Relaxed crystal structures

CoGa2O5 (R-3m), relaxed in r2SCAN+U:
{"group": "R-3m", "cell": {"a": 2.931, "c": 35.02}, "sites": [["Co", "3a", 0, 0, 0], ["Ga", "6c", 0, 0, 0.1266], ["O", "3b", 0, 0, 0.5], ["O", "6c", 0, 0, 0.2282], ["O", "6c", 0, 0, 0.3584]]}

CoGa2O5 (Pnnm), relaxed in r2SCAN+U:
{"group": "Pnnm", "cell": {"a": 7.758, "b": 9.008, "c": 5.726}, "sites": [["Co", "4e", 0, 0, 0.2401], ["Ga", "4g", 0.3377, 0.0706, 0.5], ["Ga", "4g", 0.2435, 0.2415, 0], ["O", "4g", 0.4139, 0.391, 0.5], ["O", "4g", 0.4112, 0.3865, 0], ["O", "4g", 0.0674, 0.3767, 0], ["O", "8h", 0.211, 0.1138, 0.2436]]}

Ga2GeO5 (Pnnm), relaxed in r2SCAN+U:
{"group": "Pnnm", "cell": {"a": 7.958, "b": 8.524, "c": 5.772}, "sites": [["Ge", "4e", 0, 0, 0.2452], ["Ga", "4g", 0.3617, 0.1165, 0.5], ["Ga", "4g", 0.2417, 0.2404, 0], ["O", "4g", 0.4248, 0.3709, 0.5], ["O", "4g", 0.4308, 0.3711, 0], ["O", "4g", 0.091, 0.3939, 0], ["O", "8h", 0.2152, 0.1123, 0.2507]]}

CoGa2O5 (C2/m), relaxed in r2SCAN+U:
{"group": "C2/m", "cell": {"a": 19.976, "b": 2.955, "c": 5.832, "beta": 98.26}, "sites": [["Ga", "4i", 0.0535, 0, 0.2765], ["Ga", "4i", 0.5993, 0, 0.8227], ["Co", "4i", 0.2014, 0, 0.5989], ["O", "4i", 0.0997, 0, 0.0281], ["O", "4i", 0.1051, 0, 0.5707], ["O", "4i", 0.5005, 0, 0.7406], ["O", "4i", 0.6958, 0, 0.7955], ["O", "4i", 0.7059, 0, 0.3924]]}

CoGa2O5 (P-1), relaxed in r2SCAN+U:
{"group": "P-1", "cell": {"a": 7.442, "b": 8.137, "c": 5.776, "alpha": 91.52, "beta": 103.4, "gamma": 105.86}, "sites": [["Ga", "2i", 0.328, 0.7051, 0.4451], ["Co", "2i", 0.3016, 0.7016, 0.9438], ["Ga", "2i", 0.1183, 0.3877, 0.61], ["Co", "2i", 0.1059, 0.9037, 0.1444], ["Ga", "2i", 0.2867, 0.0586, 0.703], ["Ga", "2i", 0.3011, 0.3334, 0.168], ["O", "2i", 0.0926, 0.1339, 0.1315], ["O", "2i", 0.1253, 0.6795, 0.1395], ["O", "2i", 0.2815, 0.4728, 0.9248], ["O", "2i", 0.2821, 0.9257, 0.9592], ["O", "2i", 0.0856, 0.1571, 0.6814], ["O", "2i", 0.1217, 0.6367, 0.6278], ["O", "2i", 0.2962, 0.4562, 0.4299], ["O", "2i", 0.2902, 0.941, 0.4302], ["O", "2i", 0.5142, 0.2499, 0.2326], ["O", "2i", 0.5043, 0.2478, 0.7671]]}

CoGa2O5 (Pnnm), relaxed in r2SCAN+U:
{"group": "Pnnm", "cell": {"a": 8.081, "b": 8.302, "c": 5.916}, "sites": [["Ga", "4e", 0, 0, 0.2422], ["Ga", "4g", 0.367, 0.1409, 0.5], ["Co", "4g", 0.2484, 0.2442, 0], ["O", "4g", 0.4247, 0.3633, 0.5], ["O", "4g", 0.4326, 0.3613, 0], ["O", "4g", 0.0994, 0.4022, 0], ["O", "8h", 0.2245, 0.1229, 0.2494]]}

Ga2GeO5 (Pnnm), relaxed in r2SCAN+U:
{"group": "Pnnm", "cell": {"a": 8.121, "b": 8.285, "c": 5.842}, "sites": [["Ga", "4e", 0, 0, 0.2437], ["Ga", "4g", 0.3696, 0.1398, 0.5], ["Ge", "4g", 0.2464, 0.2489, 0], ["O", "4g", 0.4259, 0.3633, 0.5], ["O", "4g", 0.4309, 0.362, 0], ["O", "4g", 0.1003, 0.4017, 0], ["O", "8h", 0.2289, 0.1268, 0.244]]}

CoGa2O5 (P-1), relaxed in r2SCAN+U:
{"group": "P-1", "cell": {"a": 2.954, "b": 5.807, "c": 49.241, "alpha": 91.87, "beta": 91.5, "gamma": 90.09}, "sites": [["Co", "2i", 0.1451, 0.089, 0.3268], ["Co", "2i", 0.1905, 0.6088, 0.4041], ["Co", "2i", 0.2382, 0.1221, 0.4809], ["Co", "2i", 0.2856, 0.6339, 0.5575], ["Co", "2i", 0.3333, 0.1508, 0.6345], ["Ga", "2i", 0.0099, 0.2573, 0.0224], ["Ga", "2i", 0.0364, 0.5099, 0.0839], ["Ga", "2i", 0.0702, 0.0597, 0.1619], ["Ga", "2i", 0.0968, 0.3106, 0.2238], ["Ga", "2i", 0.1163, 0.8234, 0.2676], ["Ga", "2i", 0.376, 0.6486, 0.7144], ["Ga", "2i", 0.4104, 0.2069, 0.7934], ["Ga", "2i", 0.4368, 0.4583, 0.8548], ["Ga", "2i", 0.4566, 0.9729, 0.8994], ["Ga", "2i", 0.4831, 0.2255, 0.9611], ["O", "2i", 0.0184, 0.5346, 0.0427], ["O", "2i", 0.018, 0.9869, 0.0405], ["O", "2i", 0.0528, 0.0259, 0.1224], ["O", "2i", 0.0538, 0.5431, 0.1234], ["O", "2i", 0.0882, 0.0344, 0.2031], ["O", "2i", 0.0887, 0.5804, 0.2054], ["O", "2i", 0.1239, 0.0997, 0.2881], ["O", "2i", 0.1248, 0.5573, 0.2862], ["O", "2i", 0.1644, 0.0562, 0.364], ["O", "2i", 0.1688, 0.6436, 0.3669], ["O", "2i", 0.2121, 0.5723, 0.4414], ["O", "2i", 0.2166, 0.1599, 0.4437], ["O", "2i", 0.2597, 0.0841, 0.5181], ["O", "2i", 0.264, 0.6717, 0.5202], ["O", "2i", 0.3072, 0.5972, 0.5947], ["O", "2i", 0.3119, 0.1848, 0.5972], ["O", "2i", 0.3544, 0.1197, 0.6718], ["O", "2i", 0.3592, 0.7113, 0.6753], ["O", "2i", 0.3931, 0.1723, 0.754], ["O", "2i", 0.3937, 0.6899, 0.7543], ["O", "2i", 0.4283, 0.1812, 0.8344], ["O", "2i", 0.4288, 0.7285, 0.8366], ["O", "2i", 0.4651, 0.2501, 0.9198], ["O", "2i", 0.4647, 0.7025, 0.9177], ["O", "2i", 0.4995, 0.7415, 0.9995]]}

CoGa2O5 (P-1), relaxed in r2SCAN+U:
{"group": "P-1", "cell": {"a": 18.544, "b": 2.997, "c": 5.746, "alpha": 90.85, "beta": 94.75, "gamma": 93.98}, "sites": [["Ga", "2i", 0.0856, 0.0909, 0.2526], ["Co", "2i", 0.1279, 0.5993, 0.7818], ["O", "2i", 0.1381, 0.1089, -0.0021], ["O", "2i", 0.1326, 0.094, 0.5608], ["O", "2i", 0.0318, 0.6439, 0.8336], ["O", "2i", 0.0298, 0.5676, 0.313], ["Ga", "2i", 0.2783, 0.6527, 0.08], ["Co", "2i", 0.2358, 0.1373, 0.5577], ["O", "2i", 0.2286, 0.6306, 0.3449], ["O", "2i", 0.2308, 0.6385, 0.7744], ["O", "2i", 0.3382, 0.1826, 0.5844], ["Ga", "2i", 0.3945, 0.7071, 0.5982], ["Ga", "2i", 0.4408, 0.2238, 0.1253], ["O", "2i", 0.4447, 0.7295, 0.3365], ["O", "2i", 0.4497, 0.7272, 0.885], ["O", "2i", 0.3349, 0.1772, 0.0777]]}

CoGa2O5 (P-1), relaxed in r2SCAN+U:
{"group": "P-1", "cell": {"a": 2.985, "b": 5.691, "c": 40.606, "alpha": 87.2, "beta": 89.22, "gamma": 89.98}, "sites": [["Co", "2i", 0.0086, 0.2652, 0.4536], ["Co", "2i", 0.0447, 0.3276, 0.2609], ["Co", "2i", 0.4648, 0.4382, 0.6892], ["Co", "2i", 0.4821, 0.969, 0.5964], ["Ga", "2i", 0.0218, 0.5489, 0.3833], ["Ga", "2i", 0.0314, 0.0436, 0.3311], ["Ga", "2i", 0.0625, 0.8796, 0.1651], ["Ga", "2i", 0.078, 0.1247, 0.084], ["Ga", "2i", 0.428, 0.3858, 0.8866], ["Ga", "2i", 0.4419, 0.6477, 0.8112], ["Ga", "2i", 0.4514, 0.1548, 0.7601], ["Ga", "2i", 0.4952, 0.2527, 0.5261], ["O", "2i", 0.0001, 0.7522, 0.4995], ["O", "2i", 0.0174, 0.2534, 0.4065], ["O", "2i", 0.0175, 0.818, 0.4064], ["O", "2i", 0.0358, 0.3388, 0.3079], ["O", "2i", 0.0356, 0.7744, 0.3081], ["O", "2i", 0.0534, 0.3465, 0.2143], ["O", "2i", 0.0534, 0.8375, 0.2138], ["O", "2i", 0.0716, 0.8498, 0.1165], ["O", "2i", 0.0736, 0.4171, 0.1049], ["O", "2i", 0.137, 0.6249, 0.0334], ["O", "2i", 0.151, 0.751, 0.0087], ["O", "2i", 0.418, 0.9275, 0.9373], ["O", "2i", 0.4368, 0.3738, 0.8379], ["O", "2i", 0.4374, 0.9093, 0.8355], ["O", "2i", 0.456, 0.4495, 0.7364], ["O", "2i", 0.4556, 0.8863, 0.7368], ["O", "2i", 0.4735, 0.4562, 0.6423], ["O", "2i", 0.4734, 0.9515, 0.6433], ["O", "2i", 0.4909, 0.5219, 0.5492], ["O", "2i", 0.4908, 0.9572, 0.5493]]}

CoGa2O5 (C2/m), relaxed in r2SCAN+U:
{"group": "C2/m", "cell": {"a": 77.501, "b": 2.991, "c": 5.76, "beta": 93.6}, "sites": [["Ga", "4i", 0.014, 0, 0.2628], ["Ga", "4i", 0.5248, 0, 0.7853], ["O", "4i", 0.0257, 0, 0.9968], ["O", "4i", 0.0271, 0, 0.5454], ["O", "4i", 0.4997, 0, 0.7416], ["Ga", "4i", 0.5641, 0, 0.0521], ["Ga", "4i", 0.0532, 0, 0.5288], ["O", "4i", 0.5522, 0, 0.3175], ["O", "4i", 0.551, 0, 0.7693], ["O", "4i", 0.0784, 0, 0.5695], ["Ga", "4i", 0.5919, 0, 0.5639], ["Co", "4i", 0.1021, 0, 0.0829], ["O", "4i", 0.6036, 0, 0.2955], ["O", "4i", 0.6036, 0, 0.8632], ["O", "4i", 0.0776, 0, 0.0603], ["Ga", "4i", 0.1383, 0, 0.3754], ["Co", "4i", 0.6282, 0, 0.8559], ["O", "4i", 0.1266, 0, 0.6436], ["O", "4i", 0.1267, 0, 0.0762], ["O", "4i", 0.6528, 0, 0.8771], ["Ga", "4i", 0.1661, 0, 0.8713], ["Co", "4i", 0.6763, 0, 0.3933], ["O", "4i", 0.1778, 0, 0.604], ["O", "4i", 0.1776, 0, 0.1732], ["O", "4i", 0.6517, 0, 0.3739], ["Ga", "4i", 0.7134, 0, 0.6858], ["Co", "4i", 0.2019, 0, 0.1614], ["O", "4i", 0.7005, 0, 0.9519], ["O", "4i", 0.701, 0, 0.3795], ["O", "4i", 0.2258, 0, 0.6844], ["O", "4i", 0.2281, 0, 0.1551], ["O", "4i", 0.2396, 0, 0.3084]]}

CoGa2O5 (C2/m), relaxed in r2SCAN+U:
{"group": "C2/m", "cell": {"a": 15.434, "b": 2.96, "c": 7.019, "beta": 95.48}, "sites": [["Co", "4i", 0.072, 0, 0.3181], ["Ga", "4i", 0.2579, 0, 0.6899], ["Ga", "4i", 0.3988, 0, 0.1002], ["O", "4i", 0.0402, 0, 0.8214], ["O", "4i", 0.1841, 0, 0.4428], ["O", "4i", 0.29, 0, 0.1807], ["O", "4i", 0.3846, 0, 0.8294], ["O", "4i", 0.4556, 0, 0.5217]]}
